Relaxed structures from a DFT study of gaseous TaH2F2; name: difluorodihydridotantalum

They can include metastable forms and fragments. An ion may have rearranged or come apart. Learned potentials proposed many of the starting structures.

The neutral form of TaH2F2 (2 F, 2 H and 1 Ta atoms, doublet), relaxed in ωB97X-D3(BJ):
5
pbc="F F F"
Ta 0.123 0.127 0.025
H 0.244 -1.522 -0.551
H -1.611 0.1 0.271
F 0.382 1.193 -1.482
F 0.862 0.102 1.738

The cation of TaH2F2 (2 F, 2 H and 1 Ta atoms, charge +1, singlet), relaxed in ωB97X-D3(BJ):
5
pbc="F F F"
Ta 0.006 0.005 0.001
H 0.381 -1.587 -0.577
H -1.695 0.171 0.299
F 0.449 1.174 -1.287
F 0.859 0.238 1.564

The anion of TaH2F2 (2 F, 2 H and 1 Ta atoms, charge -1, singlet), relaxed in ωB97X-D3(BJ):
5
pbc="F F F"
Ta 0.137 0.139 0.026
H 0.814 -1.412 -0.637
H -1.53 0.688 0.504
F -0.013 0.919 -1.719
F 0.592 -0.334 1.827
